Relaxed structures from a DFT study of these cases:
- the reaction RuCp2 → Ru(C5H5)* + C5H5* (RuCp2 = bis(cyclopentadienyl)ruthenium) on hydroxylated monoclinic ZrO2(-111), with 4.5 bridging OH per nm²
- the reaction O-H* + RuCp2 → O-Ru(C5H5)* + CpH (RuCp2 = bis(cyclopentadienyl)ruthenium) on hydroxylated monoclinic ZrO2(-111), with 4.5 bridging OH per nm²
- bis(cyclopentadienyl)ruthenium adsorbed on hydroxylated monoclinic ZrO2(-111), with 4.5 bridging OH per nm²

They can include metastable forms and reference structures, such as a clean host or a free molecule. Learned potentials proposed many of the starting structures, and made any amorphous part.

A slab (C10H22O78RuZr36), relaxed in r2SCAN+rVV10 with the first 45 atoms held:
147
Lattice="11.9703 0 0 -4.9808 11.1149 0 0 0 30" pbc="T T F"
H 0.136 2.003 6.001
H 6.455 5.707 6.001
H 0.808 9.414 6
H 7.439 2.71 6.131
H 1.79 6.416 6.131
H -3.862 10.115 6.135
O -0.314 2.757 6.399
O 6.005 6.461 6.4
O 0.357 10.167 6.4
O 7.946 3.331 6.665
O 2.297 7.037 6.664
O -3.355 10.739 6.665
O 10.665 0.424 7.316
O 5.014 4.129 7.315
O -0.636 7.834 7.316
O 4.15 0.677 7.63
O 8.146 0.699 7.563
Zr 9.684 2.355 7.648
O -1.501 4.382 7.631
O 2.496 4.404 7.561
Zr 4.033 6.059 7.648
O -3.154 8.109 7.562
O 4.819 8.087 7.63
Zr -1.617 9.764 7.648
Zr 3.741 2.632 8.046
Zr -1.91 6.337 8.046
Zr 4.411 10.042 8.046
Zr 6.226 0.108 8.101
Zr 0.575 3.813 8.1
Zr 6.894 7.518 8.101
O 1.75 2.014 8.175
O 8.07 5.719 8.178
O 2.42 9.424 8.178
Zr 0.501 0.4 8.405
Zr 6.821 4.106 8.405
Zr 1.17 7.811 8.405
O 5.89 2.14 8.743
O 0.24 5.845 8.743
O 6.559 9.55 8.743
O -0.659 2.231 9.026
O 5.661 5.936 9.027
O 0.01 9.641 9.027
O 8.57 3.07 9.241
O 2.919 6.775 9.241
O -2.731 10.48 9.24
O 3.797 3.016 9.985
O -1.853 6.72 9.988
O 4.467 10.42 9.99
O 6.686 0.194 10.317
O 1.033 3.901 10.316
O 7.356 7.606 10.319
O 0.242 0.314 10.545
O 6.561 4.02 10.546
O 0.911 7.727 10.545
Zr 5.563 2.029 10.843
Zr -0.091 5.736 10.844
Zr 6.232 9.441 10.845
O 4.245 0.464 11.009
O -1.405 4.168 11.013
O 4.916 7.875 11.012
Zr -0.285 2.34 11.169
Zr 6.036 6.045 11.17
Zr 0.389 9.75 11.171
Zr 8.618 3.553 11.264
Zr 2.968 7.267 11.264
Zr -2.681 10.968 11.261
O 9.742 1.723 11.418
O 4.091 5.435 11.423
O -1.557 9.137 11.426
Zr 8.425 0.157 11.588
Zr 2.773 3.867 11.578
Zr -2.875 7.568 11.587
O 1.775 1.876 11.882
O 8.096 5.577 11.885
O 2.443 9.286 11.89
O 7.301 1.992 12.11
O 1.652 5.703 12.107
O -3.996 9.406 12.116
O 4.534 2.885 12.429
O -1.115 6.583 12.44
O 5.216 10.292 12.444
O -0.23 2.83 13.197
O 6.097 6.546 13.195
O 0.455 10.266 13.196
O 8.992 3.65 13.397
O 3.343 7.374 13.403
O -2.305 11.078 13.398
O 8.106 0.047 13.688
O 2.443 3.758 13.682
O -3.207 7.455 13.691
Zr 1.523 1.786 14.023
Zr 7.846 5.479 14.023
Zr 2.196 9.199 14.043
O 0.937 7.58 14.245
O 0.276 0.178 14.272
Zr 7.759 2.078 14.335
O 6.588 3.886 14.259
Zr 2.116 5.79 14.319
Zr -3.527 9.495 14.327
Zr 4.595 3.265 14.365
Zr -1.059 6.96 14.381
Zr 5.276 10.671 14.383
O 5.82 1.506 14.81
O 9.843 1.512 14.806
Zr -1.354 3.535 14.79
O 4.192 5.228 14.779
Zr 4.976 7.243 14.784
O -1.469 8.924 14.791
Zr -0.67 10.974 14.772
O 0.197 5.19 14.86
O 6.523 8.901 14.876
O 3.315 1.778 15.123
O -2.328 5.459 15.114
O 4.006 9.167 15.125
O 1.061 10.02 15.717
O 0.394 2.569 15.769
O 6.715 6.266 15.768
O 8.641 3.136 16.033
O 3.002 6.821 16.049
O -2.63 10.552 16.047
H 0.903 3.221 16.262
H 7.23 6.905 16.273
H 1.898 0.196 16.433
H 8.191 3.891 16.428
H 0.383 7.427 16.46
H 2.573 7.522 16.558
H 1.04 9.583 16.586
H 3.324 9.592 17.326
C 0.033 7.446 17.482
H -1.444 9.136 17.508
C -0.896 8.377 18.049
H 6.52 0.309 18.169
C 2.898 9.652 18.319
H 1.217 5.782 18.396
C 0.501 6.58 18.517
C 1.953 10.627 18.769
Ru 1.072 8.632 18.991
H 3.884 7.957 19.397
C -0.995 8.082 19.441
C 3.206 8.796 19.419
C -0.138 6.976 19.73
C 1.682 10.375 20.147
H -1.615 8.605 20.153
C 2.457 9.244 20.55
H 0.006 6.523 20.699
H 1.011 10.94 20.775
H 2.468 8.802 21.534

A slab (C10H22O78RuZr36), relaxed in r2SCAN+rVV10 with the first 45 atoms held:
147
Lattice="11.9703 0 0 -4.9808 11.1149 0 0 0 30" pbc="T T F"
H 0.136 2.003 6.001
H 6.455 5.707 6.001
H 0.808 9.414 6
H 7.439 2.71 6.131
H 1.79 6.416 6.131
H -3.862 10.115 6.135
O -0.314 2.757 6.399
O 6.005 6.461 6.4
O 0.357 10.167 6.4
O 7.946 3.331 6.665
O 2.297 7.037 6.664
O -3.355 10.739 6.665
O 10.665 0.424 7.316
O 5.014 4.129 7.315
O -0.636 7.834 7.316
O 4.15 0.677 7.63
O 8.146 0.699 7.563
Zr 9.684 2.355 7.648
O -1.501 4.382 7.631
O 2.496 4.404 7.561
Zr 4.033 6.059 7.648
O -3.154 8.109 7.562
O 4.819 8.087 7.63
Zr -1.617 9.764 7.648
Zr 3.741 2.632 8.046
Zr -1.91 6.337 8.046
Zr 4.411 10.042 8.046
Zr 6.226 0.108 8.101
Zr 0.575 3.813 8.1
Zr 6.894 7.518 8.101
O 1.75 2.014 8.175
O 8.07 5.719 8.178
O 2.42 9.424 8.178
Zr 0.501 0.4 8.405
Zr 6.821 4.106 8.405
Zr 1.17 7.811 8.405
O 5.89 2.14 8.743
O 0.24 5.845 8.743
O 6.559 9.55 8.743
O -0.659 2.231 9.026
O 5.661 5.936 9.027
O 0.01 9.641 9.027
O 8.57 3.07 9.241
O 2.919 6.775 9.241
O -2.731 10.48 9.24
O 3.797 3.009 9.989
O -1.852 6.72 9.986
O 4.466 10.423 9.993
O 6.69 0.197 10.323
O 1.036 3.898 10.315
O 7.351 7.609 10.318
O 0.242 0.316 10.545
O 6.561 4.018 10.545
O 0.912 7.725 10.547
Zr 5.564 2.029 10.844
Zr -0.087 5.734 10.844
Zr 6.224 9.446 10.855
O 4.248 0.463 11.01
O -1.405 4.17 11.005
O 4.913 7.874 11.019
Zr -0.283 2.34 11.167
Zr 6.036 6.046 11.167
Zr 0.389 9.751 11.17
Zr 8.62 3.56 11.258
Zr 2.967 7.257 11.263
Zr -2.68 10.966 11.259
O 9.742 1.731 11.419
O 4.09 5.426 11.413
O -1.557 9.136 11.42
Zr 8.435 0.157 11.6
Zr 2.774 3.861 11.586
Zr -2.877 7.57 11.58
O 1.779 1.872 11.884
O 8.094 5.585 11.876
O 2.447 9.283 11.888
O 7.306 1.995 12.117
O 1.648 5.692 12.111
O -3.996 9.408 12.108
O 4.542 2.879 12.443
O -1.112 6.582 12.44
O 5.213 10.301 12.459
O -0.212 2.853 13.187
O 6.089 6.524 13.195
O 0.439 10.247 13.196
O 8.988 3.684 13.39
O 3.336 7.342 13.391
O -2.305 11.072 13.397
O 8.087 0.045 13.708
O 2.448 3.75 13.693
O -3.202 7.459 13.683
Zr 1.528 1.778 14.02
Zr 7.843 5.49 14.018
Zr 2.195 9.181 14.02
O 0.267 0.182 14.267
Zr 7.764 2.089 14.313
O 6.589 3.884 14.267
Zr 2.117 5.786 14.331
O 0.935 7.583 14.259
Zr -3.54 9.495 14.316
Zr 4.6 3.256 14.383
Zr -1.052 6.966 14.377
Zr 5.264 10.673 14.422
O 9.841 1.55 14.725
Zr -1.351 3.554 14.766
O 4.187 5.212 14.809
Zr 4.97 7.242 14.784
O -1.462 8.925 14.801
O 6.519 8.881 14.818
Zr -0.679 10.945 14.788
O 5.843 1.491 14.875
O 0.191 5.195 14.87
O 3.321 1.756 15.122
O -2.331 5.473 15.12
O 3.994 9.143 15.077
O 0.379 2.557 15.771
O 6.714 6.273 15.77
O 1.068 9.97 15.767
O 8.658 3.126 16.038
O 2.998 6.843 16.037
O -2.668 10.536 16.041
H 0.888 3.197 16.281
H 7.227 6.92 16.266
H 1.6 10.609 16.255
H 1.865 0.183 16.426
H 8.204 3.88 16.432
H 2.556 7.607 16.425
H 11.313 0.708 16.87
H 8.698 1.042 17.327
C 5.67 11.07 17.283
C 9.247 0.137 17.546
H 7.026 9.336 17.69
C 6.037 9.764 17.749
C 3.778 10.056 18.157
C 4.867 9.137 18.275
H 2.761 9.87 18.47
H 4.81 8.142 18.689
Ru 5.313 10.94 19.423
H 0.056 2.093 20.036
C -0.572 1.355 20.511
H 9.398 2.359 20.563
C 10.005 1.496 20.79
H -4.141 10.775 20.897
C 11.813 0.066 20.965
C 9.557 0.293 21.416
C 5.693 10.524 21.523
H 8.552 0.089 21.752
H 5.679 9.535 21.954

A slab (C10H22O78RuZr36), relaxed in r2SCAN+rVV10 with the first 45 atoms held:
147
Lattice="11.9703 0 0 -4.9808 11.1149 0 0 0 30" pbc="T T F"
H 0.136 2.003 6.001
H 6.455 5.707 6.001
H 0.808 9.414 6
H 7.439 2.71 6.131
H 1.79 6.416 6.131
H -3.862 10.115 6.135
O -0.314 2.757 6.399
O 6.005 6.461 6.4
O 0.357 10.167 6.4
O 7.946 3.331 6.665
O 2.297 7.037 6.664
O -3.355 10.739 6.665
O 10.665 0.424 7.316
O 5.014 4.129 7.315
O -0.636 7.834 7.316
O 4.15 0.677 7.63
O 8.146 0.699 7.563
Zr 9.684 2.355 7.648
O -1.501 4.382 7.631
O 2.496 4.404 7.561
Zr 4.033 6.059 7.648
O -3.154 8.109 7.562
O 4.819 8.087 7.63
Zr -1.617 9.764 7.648
Zr 3.741 2.632 8.046
Zr -1.91 6.337 8.046
Zr 4.411 10.042 8.046
Zr 6.226 0.108 8.101
Zr 0.575 3.813 8.1
Zr 6.894 7.518 8.101
O 1.75 2.014 8.175
O 8.07 5.719 8.178
O 2.42 9.424 8.178
Zr 0.501 0.4 8.405
Zr 6.821 4.106 8.405
Zr 1.17 7.811 8.405
O 5.89 2.14 8.743
O 0.24 5.845 8.743
O 6.559 9.55 8.743
O -0.659 2.231 9.026
O 5.661 5.936 9.027
O 0.01 9.641 9.027
O 8.57 3.07 9.241
O 2.919 6.775 9.241
O -2.731 10.48 9.24
O 3.797 3.012 9.988
O -1.855 6.719 9.991
O 4.466 10.416 9.99
O 6.686 0.192 10.316
O 1.032 3.903 10.317
O 7.359 7.608 10.324
O 0.243 0.313 10.544
O 6.562 4.018 10.546
O 0.911 7.726 10.546
Zr 5.563 2.029 10.845
Zr 6.233 9.438 10.844
Zr -0.096 5.74 10.854
O 4.246 0.465 11.011
O -1.407 4.17 11.019
O 4.918 7.874 11.016
Zr -0.283 2.341 11.164
Zr 6.039 6.045 11.17
Zr 0.387 9.749 11.167
Zr 8.617 3.55 11.263
Zr 2.97 7.258 11.261
Zr -2.681 10.971 11.259
O 9.74 1.721 11.411
O 4.094 5.429 11.416
O -1.562 9.144 11.418
Zr 8.424 0.157 11.587
Zr 2.774 3.864 11.581
Zr -2.867 7.569 11.6
O 1.774 1.879 11.879
O 8.097 5.576 11.888
O 2.451 9.279 11.885
O 7.299 1.985 12.114
O 1.655 5.7 12.108
O -3.999 9.411 12.125
O 4.541 2.879 12.442
O 5.224 10.301 12.442
O -1.11 6.602 12.452
O -0.227 2.815 13.187
O 6.085 6.533 13.197
O 0.458 10.254 13.186
O 8.989 3.632 13.393
O 3.338 7.359 13.4
O -2.333 11.096 13.397
O 8.101 0.041 13.692
O 2.446 3.747 13.685
O -3.22 7.456 13.703
Zr 1.524 1.798 14.024
Zr 7.839 5.476 14.02
Zr 2.193 9.179 14.02
Zr 7.775 2.076 14.34
O 6.59 3.871 14.268
Zr 2.106 5.779 14.326
O 0.937 7.583 14.285
Zr -3.53 9.499 14.32
O 0.278 0.179 14.362
Zr 4.602 3.256 14.382
Zr -1.064 6.965 14.415
Zr 5.267 10.652 14.383
O -1.461 8.956 14.707
O 9.84 1.49 14.837
Zr -1.345 3.561 14.771
O 0.176 5.158 14.755
O 4.189 5.213 14.794
Zr 4.968 7.232 14.79
Zr -0.676 10.961 14.768
O 5.85 1.483 14.876
O 6.51 8.891 14.868
O 3.328 1.756 15.112
O -2.34 5.451 15.08
O 3.987 9.162 15.124
O 0.347 2.574 15.779
O 6.712 6.26 15.768
O 1.048 9.962 15.771
O 8.66 3.142 16.041
O 2.992 6.824 16.042
O -2.581 10.526 16.058
H -0.001 1.787 16.215
H 7.249 6.889 16.263
H 1.555 10.603 16.28
H 8.22 3.909 16.426
H 2.547 7.585 16.432
H 2.001 0.189 16.462
H 0.051 8.014 16.844
C -0.649 7.297 17.257
H -2.521 8.516 17.37
H 0.584 5.449 17.585
C -2.029 7.573 17.563
C -0.362 5.958 17.688
C -1.559 5.408 18.238
C -2.583 6.403 18.168
H 8.37 6.283 18.51
H -1.673 4.411 18.635
Ru -0.952 7.153 19.403
H 1.064 9.172 20.01
C 0.35 8.519 20.488
H -1.503 9.772 20.57
H 1.536 6.654 20.846
C -1.01 8.837 20.783
C 0.601 7.184 20.929
C -1.603 7.696 21.406
C -0.608 6.675 21.496
H -2.622 7.621 21.752
H -0.744 5.693 21.922

A slab (C10H22O78RuZr36), relaxed in r2SCAN+rVV10 with the first 45 atoms held:
147
Lattice="11.9703 0 0 -4.9808 11.1149 0 0 0 30" pbc="T T F"
H 0.136 2.003 6.001
H 6.455 5.707 6.001
H 0.808 9.414 6
H 7.439 2.71 6.131
H 1.79 6.416 6.131
H -3.862 10.115 6.135
O -0.314 2.757 6.399
O 6.005 6.461 6.4
O 0.357 10.167 6.4
O 7.946 3.331 6.665
O 2.297 7.037 6.664
O -3.355 10.739 6.665
O 10.665 0.424 7.316
O 5.014 4.129 7.315
O -0.636 7.834 7.316
O 4.15 0.677 7.63
O 8.146 0.699 7.563
Zr 9.684 2.355 7.648
O -1.501 4.382 7.631
O 2.496 4.404 7.561
Zr 4.033 6.059 7.648
O -3.154 8.109 7.562
O 4.819 8.087 7.63
Zr -1.617 9.764 7.648
Zr 3.741 2.632 8.046
Zr -1.91 6.337 8.046
Zr 4.411 10.042 8.046
Zr 6.226 0.108 8.101
Zr 0.575 3.813 8.1
Zr 6.894 7.518 8.101
O 1.75 2.014 8.175
O 8.07 5.719 8.178
O 2.42 9.424 8.178
Zr 0.501 0.4 8.405
Zr 6.821 4.106 8.405
Zr 1.17 7.811 8.405
O 5.89 2.14 8.743
O 0.24 5.845 8.743
O 6.559 9.55 8.743
O -0.659 2.231 9.026
O 5.661 5.936 9.027
O 0.01 9.641 9.027
O 8.57 3.07 9.241
O 2.919 6.775 9.241
O -2.731 10.48 9.24
O 3.798 3.015 9.986
O -1.854 6.718 9.993
O 4.467 10.419 9.989
O 6.687 0.193 10.315
O 1.031 3.904 10.318
O 7.359 7.607 10.323
O 0.241 0.313 10.545
O 6.562 4.02 10.547
O 0.911 7.727 10.545
Zr 5.563 2.029 10.844
Zr 6.233 9.439 10.845
Zr -0.096 5.741 10.854
O 4.245 0.465 11.005
O -1.406 4.169 11.019
O 4.917 7.873 11.01
Zr -0.284 2.341 11.167
Zr 6.039 6.047 11.17
Zr 0.387 9.75 11.168
Zr 8.618 3.552 11.263
Zr 2.971 7.261 11.259
Zr -2.681 10.97 11.257
O 9.74 1.721 11.413
O 4.094 5.431 11.42
O -1.559 9.141 11.418
Zr 8.425 0.157 11.586
Zr 2.774 3.865 11.58
Zr -2.866 7.567 11.6
O 1.774 1.88 11.876
O 8.098 5.578 11.888
O 2.449 9.282 11.884
O 7.299 1.987 12.111
O 1.655 5.704 12.108
O -3.995 9.405 12.118
O 4.539 2.877 12.439
O 5.212 10.29 12.444
O -1.106 6.597 12.46
O -0.231 2.818 13.194
O 6.089 6.541 13.196
O 0.457 10.262 13.186
O 8.986 3.637 13.391
O 3.345 7.367 13.397
O -2.313 11.094 13.389
O 8.098 0.045 13.693
O 2.448 3.753 13.683
O -3.214 7.454 13.708
Zr 1.522 1.786 14.018
Zr 7.846 5.476 14.02
Zr 2.197 9.188 14.019
O 0.27 0.178 14.271
Zr 7.768 2.081 14.331
O 6.586 3.878 14.261
Zr 2.112 5.79 14.315
O 0.937 7.593 14.271
Zr -3.535 9.499 14.313
Zr 4.599 3.261 14.377
Zr -1.055 6.968 14.423
Zr 5.27 10.666 14.384
O -1.46 8.959 14.722
O 9.837 1.507 14.809
Zr -1.349 3.537 14.784
O 0.2 5.175 14.815
O 4.188 5.219 14.8
Zr 4.971 7.24 14.789
Zr -0.683 10.965 14.766
O 5.841 1.49 14.87
O 6.513 8.9 14.875
O 3.319 1.768 15.12
O -2.325 5.437 15.076
O 3.99 9.167 15.122
O 0.394 2.57 15.77
O 6.719 6.266 15.768
O 1.048 9.971 15.771
O 8.647 3.137 16.037
O 2.986 6.831 16.041
O -2.637 10.534 16.038
H 0.906 3.218 16.265
H 7.249 6.909 16.252
H 1.557 10.621 16.269
H 1.892 0.174 16.434
H 8.203 3.901 16.423
H 2.54 7.595 16.426
H -0.019 8.181 16.88
C -0.648 7.398 17.285
H -2.647 8.399 17.349
C -2.058 7.515 17.553
H 0.781 5.715 17.661
C -0.226 6.1 17.729
C -2.495 6.29 18.145
C -1.368 5.416 18.246
H 8.467 6.054 18.451
H -1.381 4.413 18.646
Ru -0.995 7.218 19.423
H 0.685 9.514 20.072
C 0.07 8.757 20.533
H -1.951 9.718 20.593
C -1.327 8.865 20.808
H 1.517 7.089 20.907
C 0.511 7.472 20.975
C -1.752 7.645 21.417
C -0.617 6.784 21.519
H -2.754 7.416 21.744
H -0.611 5.791 21.94

A slab (C10H22O78RuZr36), relaxed in r2SCAN+rVV10 with the first 45 atoms held:
147
Lattice="11.9703 0 0 -4.9808 11.1149 0 0 0 30" pbc="T T F"
H 0.136 2.003 6.001
H 6.455 5.707 6.001
H 0.808 9.414 6
H 7.439 2.71 6.131
H 1.79 6.416 6.131
H -3.862 10.115 6.135
O -0.314 2.757 6.399
O 6.005 6.461 6.4
O 0.357 10.167 6.4
O 7.946 3.331 6.665
O 2.297 7.037 6.664
O -3.355 10.739 6.665
O 10.665 0.424 7.316
O 5.014 4.129 7.315
O -0.636 7.834 7.316
O 4.15 0.677 7.63
O 8.146 0.699 7.563
Zr 9.684 2.355 7.648
O -1.501 4.382 7.631
O 2.496 4.404 7.561
Zr 4.033 6.059 7.648
O -3.154 8.109 7.562
O 4.819 8.087 7.63
Zr -1.617 9.764 7.648
Zr 3.741 2.632 8.046
Zr -1.91 6.337 8.046
Zr 4.411 10.042 8.046
Zr 6.226 0.108 8.101
Zr 0.575 3.813 8.1
Zr 6.894 7.518 8.101
O 1.75 2.014 8.175
O 8.07 5.719 8.178
O 2.42 9.424 8.178
Zr 0.501 0.4 8.405
Zr 6.821 4.106 8.405
Zr 1.17 7.811 8.405
O 5.89 2.14 8.743
O 0.24 5.845 8.743
O 6.559 9.55 8.743
O -0.659 2.231 9.026
O 5.661 5.936 9.027
O 0.01 9.641 9.027
O 8.57 3.07 9.241
O 2.919 6.775 9.241
O -2.731 10.48 9.24
O 3.796 3.013 9.986
O -1.854 6.719 9.987
O 4.468 10.423 9.989
O 6.685 0.195 10.318
O 1.033 3.898 10.315
O 7.355 7.606 10.318
O 0.243 0.316 10.546
O 6.561 4.02 10.545
O 0.91 7.726 10.544
Zr 5.563 2.031 10.843
Zr -0.09 5.735 10.842
Zr 6.232 9.441 10.845
O 4.247 0.464 11.014
O -1.405 4.167 11.011
O 4.915 7.874 11.011
Zr -0.283 2.339 11.171
Zr 6.036 6.045 11.169
Zr 0.387 9.75 11.172
Zr 8.619 3.557 11.262
Zr 2.968 7.263 11.263
Zr -2.68 10.967 11.264
O 9.742 1.726 11.421
O 4.092 5.432 11.421
O -1.558 9.136 11.423
Zr 8.426 0.158 11.587
Zr 2.772 3.865 11.581
Zr -2.877 7.57 11.586
O 1.777 1.875 11.887
O 8.094 5.58 11.885
O 2.445 9.286 11.886
O 7.302 1.995 12.11
O 1.65 5.698 12.105
O -3.997 9.406 12.113
O 4.538 2.888 12.434
O -1.117 6.581 12.437
O 5.213 10.291 12.442
O -0.224 2.838 13.197
O 6.093 6.545 13.197
O 0.444 10.244 13.204
O 8.994 3.66 13.396
O 3.346 7.362 13.395
O -2.299 11.072 13.4
O 8.1 0.05 13.688
O 2.447 3.757 13.687
O -3.206 7.46 13.689
Zr 1.53 1.781 14.028
Zr 7.848 5.487 14.026
Zr 2.196 9.193 14.029
O 0.934 7.582 14.227
O 0.274 0.178 14.258
Zr 7.763 2.084 14.324
O 6.588 3.889 14.259
Zr 2.11 5.79 14.324
Zr -3.529 9.496 14.331
Zr 4.596 3.268 14.37
Zr -1.05 6.966 14.374
Zr 5.277 10.668 14.381
O 5.832 1.506 14.833
O 9.84 1.516 14.795
Zr -1.348 3.544 14.786
O 4.185 5.229 14.808
Zr 4.97 7.242 14.783
O -1.462 8.921 14.798
Zr -0.673 10.955 14.792
O 0.189 5.198 14.869
O 6.519 8.903 14.87
O 3.326 1.771 15.119
O -2.327 5.468 15.117
O 4 9.165 15.105
O 1.072 9.967 15.748
O 0.39 2.564 15.766
O 6.712 6.267 15.768
O 8.651 3.136 16.033
O 2.957 6.844 16.035
O -2.633 10.55 16.035
H 0.901 3.181 16.3
H 7.218 6.905 16.284
H 8.193 3.883 16.435
H 2.459 7.573 16.423
H 1.904 0.184 16.452
H 1.532 10.394 16.488
H 9.113 0.789 17.001
H 5.449 1.435 17.107
H 3.515 9.297 17.475
C 9.02 0.3 17.961
H -0.229 10.091 18.04
C 5.44 1.115 18.14
C 3.697 10.051 18.225
C 0.108 10.93 18.631
Ru 7.176 0.247 19.139
C 9.234 0.949 19.213
H 6.11 2.959 19.215
C 5.797 1.927 19.258
H 9.504 1.986 19.345
C 3.7 9.861 19.64
C 0.254 10.943 20.05
H 3.485 8.937 20.154
C 4.046 11.105 20.25
C 5.673 1.131 20.439
H 0.066 10.113 20.713
H 9.111 0.173 21.311
H 5.877 1.457 21.447

A slab (C10H22O78RuZr36), relaxed in r2SCAN+rVV10 with the first 45 atoms held:
147
Lattice="11.9703 0 0 -4.9808 11.1149 0 0 0 30" pbc="T T F"
H 0.136 2.003 6.001
H 6.455 5.707 6.001
H 0.808 9.414 6
H 7.439 2.71 6.131
H 1.79 6.416 6.131
H -3.862 10.115 6.135
O -0.314 2.757 6.399
O 6.005 6.461 6.4
O 0.357 10.167 6.4
O 7.946 3.331 6.665
O 2.297 7.037 6.664
O -3.355 10.739 6.665
O 10.665 0.424 7.316
O 5.014 4.129 7.315
O -0.636 7.834 7.316
O 4.15 0.677 7.63
O 8.146 0.699 7.563
Zr 9.684 2.355 7.648
O -1.501 4.382 7.631
O 2.496 4.404 7.561
Zr 4.033 6.059 7.648
O -3.154 8.109 7.562
O 4.819 8.087 7.63
Zr -1.617 9.764 7.648
Zr 3.741 2.632 8.046
Zr -1.91 6.337 8.046
Zr 4.411 10.042 8.046
Zr 6.226 0.108 8.101
Zr 0.575 3.813 8.1
Zr 6.894 7.518 8.101
O 1.75 2.014 8.175
O 8.07 5.719 8.178
O 2.42 9.424 8.178
Zr 0.501 0.4 8.405
Zr 6.821 4.106 8.405
Zr 1.17 7.811 8.405
O 5.89 2.14 8.743
O 0.24 5.845 8.743
O 6.559 9.55 8.743
O -0.659 2.231 9.026
O 5.661 5.936 9.027
O 0.01 9.641 9.027
O 8.57 3.07 9.241
O 2.919 6.775 9.241
O -2.731 10.48 9.24
O 3.79 2.992 10.001
O -1.845 6.725 9.986
O 4.458 10.425 9.985
O 6.682 0.203 10.313
O 1.04 3.886 10.33
O 7.343 7.594 10.303
O 0.248 0.326 10.541
O 6.562 4.018 10.547
O 0.913 7.717 10.542
Zr 6.221 9.444 10.85
Zr 5.556 2.029 10.85
Zr -0.089 5.734 10.858
O 4.243 0.461 11.042
O -1.4 4.179 11.022
O 4.916 7.874 11.052
Zr 0.402 9.739 11.122
Zr -0.278 2.336 11.174
Zr 6.04 6.037 11.168
Zr 8.619 3.572 11.258
Zr 2.972 7.24 11.259
Zr -2.69 10.95 11.284
O 9.734 1.754 11.402
O 4.08 5.411 11.396
O -1.541 9.141 11.438
Zr 8.438 0.175 11.589
Zr 2.774 3.844 11.614
Zr -2.879 7.577 11.566
O 1.78 1.843 11.931
O 8.104 5.597 11.882
O 2.463 9.276 11.864
O 7.304 2.006 12.121
O 1.648 5.678 12.126
O -4.008 9.397 12.059
O 5.237 10.396 12.426
O 4.553 2.882 12.473
O -1.096 6.619 12.452
O 0.485 10.267 13.136
O -0.215 2.816 13.197
O 6.064 6.431 13.188
O 8.977 3.694 13.397
O 3.318 7.329 13.39
O -2.387 11.012 13.486
O 8.088 0.042 13.69
O 2.438 3.719 13.73
O -3.163 7.483 13.666
Zr 7.816 5.504 14.041
Zr 2.222 9.161 14.001
Zr 1.505 1.756 14.079
Zr 7.801 2.105 14.317
Zr 2.093 5.774 14.344
O 0.912 7.609 14.267
Zr 4.593 3.243 14.421
O 6.595 3.885 14.364
Zr -1.075 7.026 14.394
Zr -3.633 9.408 14.405
Zr 5.225 10.655 14.404
O 6.343 8.832 14.475
O 0.286 0.144 14.572
O 9.836 1.551 14.729
Zr -0.554 10.96 14.66
O 5.868 1.484 14.845
Zr -1.346 3.597 14.766
O 0.145 5.23 14.789
O 4.176 5.19 14.817
Zr 4.957 7.236 14.778
O -1.485 9.075 15.003
O 3.331 1.664 15.144
O -2.334 5.521 15.115
O 3.946 9.157 15.103
O 6.755 6.424 15.741
O 1.102 9.981 15.728
O 0.35 2.641 15.779
O 8.731 3.16 16.049
O 2.976 6.838 16.026
H 7.286 7.164 16.114
H 1.667 10.576 16.233
H 0.103 1.916 16.363
H 2.546 7.608 16.417
O -3.792 8.828 16.373
H 8.292 3.917 16.454
H -2.934 8.766 16.804
H 6.524 10.901 16.932
H 9.21 1.246 17.284
C 5.587 10.563 17.357
C 9.366 0.213 17.563
H 6.109 8.455 17.861
C 5.374 9.245 17.875
C 3.438 10.467 18.205
C 4.047 9.188 18.394
H 2.439 10.741 18.512
H 3.584 8.325 18.847
Ru 5.187 10.7 19.484
H 0.725 0.924 20.078
H 10.422 2.312 20.503
C -0.168 0.548 20.554
C 10.598 1.283 20.778
H 7.365 9.548 21.047
C 6.637 10.343 21.068
C 9.668 0.417 21.431
C 5.317 10.261 21.609
H 8.667 0.677 21.737
H 4.875 9.395 22.075
